Relaxed surfaces of Sc7Hf8N12Pb6 (P-31m)

Miller indices refer to the conventional cell with roughly a = 5.6 Å, c = 19.2 Å. A slab's termination, or an adsorbate's site, needn't be the most stable one. Unless it was free, the lattice is the bulk crystal's, which may come from another functional.

A (0001) slab (8 Hf, 12 N, 6 Pb and 7 Sc atoms), relaxed in r2SCAN:
33
Lattice="5.5981 0 0 -2.7991 4.8481 0 0 0 30.527" pbc="T T F"
Pb 1.866 0 7.496
Pb -0.933 1.616 7.496
Pb 1.866 3.232 7.496
Hf 3.731 0 10.166
Hf 0.934 1.617 10.166
Hf -1.866 3.231 10.166
N 0 0 11.367
N 2.799 1.616 11.364
N 0 3.232 11.364
Sc 1.86 0 12.654
Sc -0.93 1.611 12.654
Sc 1.869 3.237 12.654
N 3.708 0 14.02
N 0.945 1.637 14.02
N -1.854 3.211 14.02
Sc 0 0 15.263
Hf 2.799 1.616 15.263
Hf 0 3.232 15.263
N 1.89 0 16.507
N -0.945 1.637 16.507
N 1.854 3.211 16.507
Sc 3.738 0 17.873
Sc 0.93 1.611 17.873
Sc -1.869 3.237 17.873
N 0 0 19.16
N 2.799 1.616 19.163
N 0 3.232 19.163
Hf 1.867 0 20.361
Hf -0.934 1.617 20.361
Hf 1.866 3.231 20.361
Pb 3.732 0 23.031
Pb 0.933 1.616 23.031
Pb -1.866 3.232 23.031
